Relaxed structures from a DFT study of an N vacancy near the interface of Si3N4 on the polar faces of GaN

They can include metastable forms and reference structures, such as a clean host or a free molecule. Learned potentials proposed many of the starting structures, and made any amorphous part.

A reaction's end (Ga75H23N145Si50, charge +1), relaxed in HSE06:
293
Lattice="11.4786 0 0 -0.4415 11.4701 0 -0.2932 -0.2245 23.9293" pbc="T T T"
H 7.253 10.284 0.028
N 10.161 1.226 0.446
N 0.028 6.626 0.542
N 9.183 4.401 0.685
N 6.994 1.959 0.82
N 3.838 2.709 0.838
N 0.762 3.562 0.834
N 6.131 4.976 0.764
N 2.166 8.853 0.84
N 10.538 9.63 0.796
N 4.304 11.084 0.777
N 1.685 0.427 0.865
N 3.055 5.772 0.889
N 8.306 7.352 0.935
N 5.266 8.074 0.904
N 7.419 10.395 1.016
Ga 8.741 2.493 1.248
Ga 9.231 10.966 1.32
Ga 6.53 0.263 1.447
Ga 0.403 1.677 1.357
Ga 5.69 3.167 1.404
Ga 10.952 4.87 1.412
Ga 4.753 6.257 1.414
Ga 1.779 7.025 1.365
Ga 10.134 7.834 1.353
Ga 0.84 10.177 1.395
Ga 3.377 0.897 1.451
Ga 2.581 4.077 1.464
Ga 7.845 5.555 1.456
Ga 3.917 9.334 1.493
Ga 7 8.608 1.567
N 0.354 1.735 3.339
N 8.799 2.495 3.271
N 10.968 4.825 3.337
N 10.105 7.838 3.321
N 9.22 10.928 3.307
N 6.534 0.185 3.405
N 3.476 0.94 3.405
N 5.653 3.251 3.368
N 2.569 3.993 3.409
N 7.876 5.54 3.383
N 4.815 6.311 3.389
N 1.69 7.084 3.355
N 3.91 9.357 3.416
N 0.813 10.115 3.372
N 7.003 8.604 3.474
Ga 7.013 1.988 3.948
Ga 1.682 0.446 3.978
Ga 10.092 1.228 3.989
Ga 3.9 2.726 4.022
Ga 0.802 3.501 3.993
Ga 9.215 4.256 3.971
Ga 6.099 5.019 4.01
Ga 3.023 5.798 3.972
Ga -0.051 6.592 4.013
Ga 8.351 7.324 4.015
Ga 2.123 8.854 4.019
Ga 10.53 9.637 3.978
Ga 7.456 10.419 4.008
Ga 5.228 8.076 4.056
Ga 4.344 11.15 4.053
N 7.009 1.976 5.929
N 9.221 4.259 5.929
N 3.02 5.796 5.946
N 1.688 0.449 5.96
N 10.094 1.21 5.959
N 3.901 2.733 5.976
N 0.809 3.5 5.954
N 6.109 5.018 5.956
N -0.064 6.571 5.966
N 8.34 7.328 5.969
N 5.226 8.086 5.998
N 2.132 8.866 5.972
N 10.528 9.631 5.95
N 7.454 10.4 5.971
N 4.344 11.151 6.001
Ga 7.879 5.523 6.528
Ga 6.558 0.201 6.592
Ga 3.446 0.958 6.614
Ga 0.38 1.722 6.617
Ga 8.764 2.478 6.579
Ga 5.671 3.229 6.581
Ga 2.577 4.013 6.591
Ga 10.983 4.776 6.584
Ga 4.781 6.287 6.588
Ga 1.716 7.077 6.587
Ga 10.105 7.858 6.592
Ga 7 8.613 6.569
Ga 3.894 9.365 6.608
Ga 0.815 10.144 6.608
Ga 9.216 10.901 6.608
N 8.761 2.482 8.538
N 5.665 3.221 8.537
N 10.997 4.783 8.544
N 7.867 5.51 8.479
N 4.785 6.276 8.541
N 1.719 7.084 8.539
N 6.995 8.6 8.544
N 6.548 0.184 8.563
N 3.449 0.96 8.575
N 0.389 1.719 8.597
N 2.578 4.01 8.555
N 10.094 7.867 8.566
N 3.895 9.352 8.553
N 0.829 10.142 8.59
N 9.215 10.897 8.579
Ga 8.302 7.277 9.031
Ga 9.216 4.277 9.119
Ga -0.046 6.587 9.124
Ga 5.217 8.065 9.132
Ga 10.088 1.219 9.195
Ga 6.992 1.972 9.184
Ga 3.898 2.744 9.211
Ga 0.838 3.504 9.235
Ga 6.109 4.994 9.151
Ga 3.012 5.788 9.19
Ga 2.142 8.854 9.222
Ga 7.431 10.396 9.187
Ga 4.318 11.137 9.176
Ga 1.714 0.444 9.277
Ga 10.571 9.675 9.257
H 8.87 9.192 10.252
H 8.739 8.495 10.527
N 9.195 4.386 11.041
N 10.054 1.254 11.136
N 6.15 4.989 11.098
N 3.011 5.793 11.141
N -0.038 6.649 11.059
N 5.217 8.033 11.073
N 4.282 11.095 11.116
N 6.996 1.962 11.153
N 3.91 2.772 11.168
N 0.826 3.539 11.234
N 2.151 8.84 11.187
N 7.412 10.374 11.191
N 1.741 0.462 11.257
N 10.626 9.811 11.365
Ga 7.878 5.749 11.63
Ga 6.469 0.168 11.732
Ga 8.766 2.594 11.686
Ga 10.961 4.874 11.651
Ga 4.801 6.23 11.709
Ga 6.92 8.572 11.731
Ga 0.351 1.723 11.845
Ga 5.681 3.227 11.78
Ga 1.728 7.049 11.827
Ga 3.929 9.294 11.758
Ga 3.509 0.989 11.86
Ga 2.606 4.046 11.927
Ga 10.407 8.007 11.873
Ga 9.119 11.034 11.914
Ga 1.005 10.171 12.039
H 3.752 1.124 13.446
H 0.211 1.513 13.386
N 8.946 2.963 13.535
N 6.106 0.014 13.562
N 10.809 5.204 13.58
N 8.11 5.804 13.567
N 5.02 6.086 13.603
N 6.983 8.268 13.591
N 1.398 7.149 13.74
N 10.013 7.825 13.666
N 4.065 8.676 13.744
N 2.945 4.282 13.802
N 9.029 0.007 13.941
N 5.577 3.132 13.873
H -0.015 4.527 14.005
Si 9.155 4.586 14.047
N 1.589 9.833 13.971
H 6.544 3.385 14.099
H 4.28 9.605 14.135
Si 8.402 7.416 14.152
Si 5.485 7.59 14.205
Si -0.198 6.81 14.301
Si 4.548 4.636 14.367
H 0.454 2.656 14.466
Si 2.391 8.35 14.495
H 9.327 10.993 14.503
Si 5.601 1.342 14.593
Si 6.961 11.196 14.634
Si 8.839 1.736 14.71
N 0.551 3.409 15.148
N 7.264 1.388 15.284
Si 2.175 3.911 15.276
Si 0.901 10.608 15.265
N 1.522 0.814 15.512
N 9.203 4.345 15.714
N 10.676 10.654 15.675
N 3.37 2.744 15.845
N 4.66 0.468 15.906
N 10.103 1.848 15.9
N 5.695 7.649 15.906
N 8.467 7.852 15.852
N 6.592 10.175 15.925
N -0.391 6.778 16.027
N 4.699 4.832 16.093
Si 10.607 3.473 16.162
N 2.807 8.041 16.173
Si -0.1 0.812 16.287
Si 3.023 1.184 16.284
H 9.027 5.117 16.342
N 1.944 5.254 16.406
Si 7.038 8.59 16.445
Si 9.801 7.58 16.907
Si 4.378 7.928 16.908
N 1.286 10.026 16.895
Si 5.273 10.868 16.924
Si 4.532 3.341 16.99
H 6.415 2.055 17.073
Si 3.44 5.394 17.21
Si 0.49 5.741 17.171
Si -0.367 10.201 17.299
N 4.245 9.578 17.521
N 11.055 4.213 17.609
Si 2.51 9.165 17.605
N 5.684 2.353 17.721
H 6.809 6.05 17.845
N 2.588 1.359 17.926
N 10.299 8.914 17.934
N -0.148 0.317 18
N 9.397 6.429 18.093
N 4.062 6.698 18.103
N 6.842 0.119 18.174
N 3.495 4.003 18.205
N 7.084 8.768 18.153
H 2.049 0.616 18.341
N 0.6 6.746 18.591
H 8.724 2.142 18.709
Si 7.926 5.989 18.802
Si 2.677 2.727 18.945
Si 7.366 10.362 18.881
N 9.649 2.207 19.12
Si 10.057 3.886 19.054
Si 5.895 1.276 19.157
N 8.354 4.425 19.341
N 2.109 8.844 19.332
Si 10.364 0.684 19.423
Si 10.565 6.51 19.382
N 8.977 10.672 19.495
Si 10.106 9.296 19.639
Si 6.502 8.123 19.721
Si 4.277 6.274 19.828
Si 1.602 7.263 19.941
N 4.978 -0.074 19.953
N 1.306 3.029 19.97
N 3.828 2.283 20.114
N 10.932 4.973 20.075
N 5.426 4.9 20.179
N 2.564 5.859 20.27
N 7.497 6.857 20.25
N 9.892 7.773 20.318
N 4.895 7.923 20.268
N 6.641 9.751 20.317
N 6.401 2.477 20.366
Si 7.11 4.043 20.441
N 2.14 0.317 20.501
Si 1.127 4.655 20.615
N -0.026 9.888 20.581
Si 1.719 10.062 20.575
Si 3.774 0.724 20.801
Si 4.899 3.359 20.76
Si 4.782 9.736 20.802
N 10.992 0.931 21.137
Si 1.133 1.597 21.053
H -0.384 10.7 21.099
N 0.692 7.359 21.548
Si 8.69 7.37 21.473
H 0.147 8.218 21.499
N 3.14 9.885 21.666
Si 7.262 10.089 21.917
N 8.371 0.274 22.151
N 7.363 4.299 22.177
N 0.772 4.825 22.323
N 8.197 8.738 22.325
N 4.517 3.626 22.416
N 9.544 6.022 22.362
N 5.53 10.143 22.4
H 7.567 0.82 22.477
N 4.073 0.932 22.476
Si 9.807 1.251 22.505
N 1.675 2.297 22.538
N 10.121 3.026 22.526
H 5.486 6.112 22.567
Si -0.17 6.229 22.644
Si 8.969 4.39 22.838
Si 5.785 4.715 22.941
Si 3.426 2.399 23.045
Si 0.378 3.347 23.041
Si 4.053 10.822 22.955
H 1.928 8.632 23.749
H 10.175 9.389 23.706
H 5.016 7.905 23.815
H 7.962 7.287 23.855

A reaction's end (Ga75H23N145Si50, charge +1), relaxed in HSE06:
293
Lattice="11.4786 0 0 -0.4415 11.4701 0 -0.2932 -0.2245 23.9293" pbc="T T T"
H 7.249 10.284 0.029
N 10.159 1.225 0.446
N 0.027 6.626 0.543
N 9.182 4.401 0.686
N 6.991 1.958 0.818
N 3.835 2.709 0.838
N 0.76 3.561 0.835
N 6.128 4.977 0.764
N 2.162 8.852 0.844
N 10.535 9.629 0.798
N 4.301 11.082 0.777
N 1.682 0.425 0.867
N 3.05 5.773 0.891
N 8.302 7.352 0.936
N 5.263 8.075 0.905
N 7.416 10.394 1.016
Ga 8.738 2.491 1.244
Ga 9.229 10.966 1.321
Ga 6.527 0.262 1.446
Ga 0.4 1.677 1.359
Ga 5.687 3.166 1.401
Ga 10.951 4.871 1.412
Ga 4.748 6.258 1.413
Ga 1.775 7.026 1.371
Ga 10.131 7.834 1.355
Ga 0.836 10.176 1.399
Ga 3.373 0.896 1.451
Ga 2.579 4.077 1.465
Ga 7.843 5.555 1.456
Ga 3.913 9.333 1.496
Ga 6.997 8.608 1.569
N 0.351 1.737 3.341
N 8.795 2.492 3.266
N 10.966 4.829 3.337
N 10.099 7.838 3.324
N 9.217 10.927 3.307
N 6.53 0.183 3.405
N 3.471 0.938 3.406
N 5.646 3.249 3.365
N 2.564 3.995 3.411
N 7.87 5.54 3.383
N 4.807 6.313 3.388
N 1.682 7.085 3.363
N 3.904 9.356 3.419
N 0.807 10.114 3.376
N 6.999 8.604 3.477
Ga 7.008 1.987 3.943
Ga 1.677 0.445 3.981
Ga 10.089 1.228 3.988
Ga 3.893 2.725 4.02
Ga 0.798 3.504 3.994
Ga 9.212 4.253 3.964
Ga 6.088 5.018 4.003
Ga 3.016 5.8 3.977
Ga -0.059 6.595 4.021
Ga 8.346 7.325 4.017
Ga 2.117 8.855 4.027
Ga 10.525 9.636 3.983
Ga 7.453 10.42 4.009
Ga 5.223 8.076 4.059
Ga 4.339 11.149 4.055
N 7.002 1.975 5.923
N 9.22 4.252 5.917
N 6.09 5.015 5.946
N 1.68 0.447 5.962
N 10.092 1.208 5.957
N 3.889 2.731 5.974
N 0.803 3.506 5.956
N 3.011 5.802 5.952
N -0.079 6.58 5.98
N 8.332 7.325 5.975
N 5.223 8.088 6.002
N 2.126 8.867 5.982
N 10.521 9.629 5.957
N 7.452 10.402 5.971
N 4.338 11.149 6.003
Ga 7.868 5.506 6.504
Ga 6.553 0.201 6.591
Ga 3.439 0.955 6.613
Ga 0.377 1.726 6.616
Ga 8.758 2.474 6.569
Ga 5.66 3.224 6.573
Ga 2.571 4.018 6.592
Ga 10.974 4.781 6.586
Ga 4.774 6.29 6.593
Ga 1.704 7.08 6.598
Ga 10.09 7.866 6.611
Ga 6.995 8.618 6.569
Ga 3.89 9.364 6.615
Ga 0.805 10.144 6.621
Ga 9.215 10.903 6.612
N 7.851 5.482 8.433
N 8.754 2.475 8.527
N 5.649 3.209 8.527
N 10.984 4.796 8.548
N 1.698 7.089 8.55
N 6.548 0.18 8.559
N 3.442 0.953 8.572
N 0.389 1.729 8.595
N 2.573 4.02 8.557
N 4.782 6.286 8.551
N 10.052 7.888 8.616
N 7.003 8.611 8.551
N 3.896 9.346 8.563
N 0.808 10.138 8.6
N 9.218 10.903 8.581
Ga 8.277 7.256 8.983
Ga 9.203 4.27 9.098
Ga 6.096 4.981 9.132
Ga 5.232 8.073 9.148
Ga 10.091 1.227 9.187
Ga 6.986 1.97 9.174
Ga 3.882 2.739 9.206
Ga 0.831 3.518 9.235
Ga 3.003 5.799 9.198
Ga -0.07 6.603 9.153
Ga 2.133 8.86 9.226
Ga 7.451 10.404 9.188
Ga 4.319 11.137 9.174
Ga 1.706 0.443 9.277
Ga 10.544 9.69 9.305
H 7.872 6.76 10.61
N 9.2 4.336 11.028
N 10.077 1.272 11.126
N 6.989 1.981 11.147
N 6.072 4.929 11.091
N 3.002 5.826 11.149
N -0.103 6.692 11.08
N 5.316 8.051 11.093
N 4.29 11.096 11.115
N 3.872 2.759 11.163
N 0.822 3.567 11.231
N 2.169 8.846 11.187
N 7.445 10.467 11.161
N 1.74 0.468 11.257
N 10.636 9.856 11.346
H 8.639 8.226 11.442
Ga 6.471 0.2 11.722
Ga 8.776 2.56 11.689
Ga 10.952 4.898 11.651
Ga 7.792 5.472 11.684
Ga 4.8 6.251 11.714
Ga 0.365 1.743 11.84
Ga 5.628 3.185 11.782
Ga 1.68 7.072 11.828
Ga 6.978 8.739 11.789
Ga 3.954 9.286 11.754
Ga 3.499 0.976 11.861
Ga 2.6 4.068 11.926
Ga 10.244 8.066 11.854
Ga 9.155 11.054 11.89
Ga 1.002 10.169 12.027
H 3.772 1.116 13.445
H 0.218 1.537 13.381
N 8.946 2.969 13.536
N 8.144 5.811 13.528
N 6.12 0.008 13.554
N 10.823 5.21 13.583
N 5.046 6.078 13.602
N 6.996 8.264 13.599
N 1.416 7.144 13.747
N 10.043 7.844 13.696
N 4.077 8.671 13.741
N 2.951 4.285 13.802
N 9.039 0.015 13.938
N 5.572 3.118 13.868
H 0.005 4.537 14.002
Si 9.184 4.589 14.049
N 1.595 9.833 13.966
H 6.545 3.363 14.081
Si 8.431 7.431 14.147
H 4.294 9.601 14.131
Si 5.497 7.588 14.206
Si -0.184 6.829 14.302
Si 4.554 4.634 14.367
H 0.46 2.661 14.467
Si 2.4 8.351 14.492
H 9.338 11.001 14.497
Si 5.6 1.33 14.589
Si 6.973 11.197 14.633
Si 8.843 1.738 14.712
N 0.557 3.411 15.152
N 7.265 1.388 15.282
Si 2.182 3.913 15.278
Si 0.905 10.607 15.26
N 1.526 0.813 15.509
N 9.209 4.354 15.715
N 10.679 10.656 15.673
N 3.376 2.742 15.843
N 4.663 0.462 15.903
N 10.107 1.852 15.9
N 5.699 7.647 15.907
N 8.468 7.833 15.856
N 6.601 10.173 15.923
N -0.379 6.774 16.032
N 4.708 4.829 16.092
Si 10.614 3.476 16.165
N 2.814 8.044 16.172
Si -0.096 0.813 16.285
Si 3.027 1.182 16.283
H 9.041 5.127 16.344
N 1.953 5.253 16.41
Si 7.045 8.585 16.444
Si 9.811 7.575 16.907
Si 4.383 7.928 16.909
N 1.29 10.026 16.893
Si 5.28 10.864 16.924
Si 4.537 3.337 16.989
H 6.42 2.05 17.072
Si 3.45 5.391 17.211
Si 0.499 5.741 17.174
Si -0.363 10.2 17.296
N 4.251 9.577 17.522
N 11.061 4.212 17.612
Si 2.514 9.166 17.603
N 5.688 2.348 17.72
H 6.815 6.049 17.845
N 2.593 1.358 17.924
N 10.303 8.913 17.932
N -0.145 0.317 17.999
N 9.403 6.427 18.095
N 4.07 6.696 18.103
N 6.846 0.117 18.174
N 3.503 4 18.205
N 7.088 8.766 18.153
H 2.054 0.614 18.34
N 0.605 6.744 18.596
H 8.724 2.143 18.716
Si 7.931 5.989 18.803
Si 2.682 2.726 18.944
Si 7.371 10.36 18.881
N 9.652 2.206 19.121
Si 10.061 3.886 19.056
Si 5.899 1.274 19.157
N 8.358 4.424 19.343
N 2.114 8.843 19.331
Si 10.367 0.683 19.422
Si 10.57 6.508 19.385
N 8.982 10.67 19.494
Si 10.11 9.294 19.637
Si 6.506 8.121 19.721
Si 4.281 6.273 19.829
Si 1.607 7.263 19.943
N 4.982 -0.075 19.953
N 1.311 3.028 19.97
N 3.831 2.281 20.114
N 10.936 4.971 20.078
N 5.429 4.898 20.18
N 2.569 5.859 20.272
N 7.5 6.856 20.251
N 9.896 7.773 20.319
N 4.899 7.922 20.269
N 6.644 9.75 20.316
N 6.405 2.475 20.366
Si 7.113 4.043 20.442
N 2.143 0.317 20.5
Si 1.131 4.654 20.617
N -0.022 9.888 20.579
Si 1.722 10.061 20.573
Si 3.777 0.722 20.801
Si 4.902 3.357 20.761
Si 4.785 9.735 20.801
N 10.995 0.931 21.137
Si 1.135 1.596 21.053
H -0.381 10.698 21.098
Si 8.693 7.37 21.473
H 0.15 8.217 21.5
N 0.696 7.358 21.551
N 3.143 9.884 21.665
Si 7.264 10.088 21.917
N 8.372 0.274 22.149
N 7.363 4.299 22.178
N 0.775 4.825 22.325
N 8.199 8.737 22.326
N 4.517 3.625 22.416
N 9.546 6.022 22.362
N 5.532 10.142 22.4
H 7.567 0.821 22.471
N 4.074 0.931 22.476
Si 9.809 1.251 22.504
N 1.675 2.296 22.539
N 10.121 3.026 22.526
H 5.485 6.113 22.567
Si -0.168 6.229 22.645
Si 8.97 4.391 22.839
Si 5.785 4.715 22.941
Si 3.426 2.398 23.045
Si 0.378 3.346 23.042
Si 4.054 10.821 22.955
H 10.173 9.388 23.708
H 5.013 7.908 23.817
H 1.922 8.629 23.754
H 7.959 7.288 23.856
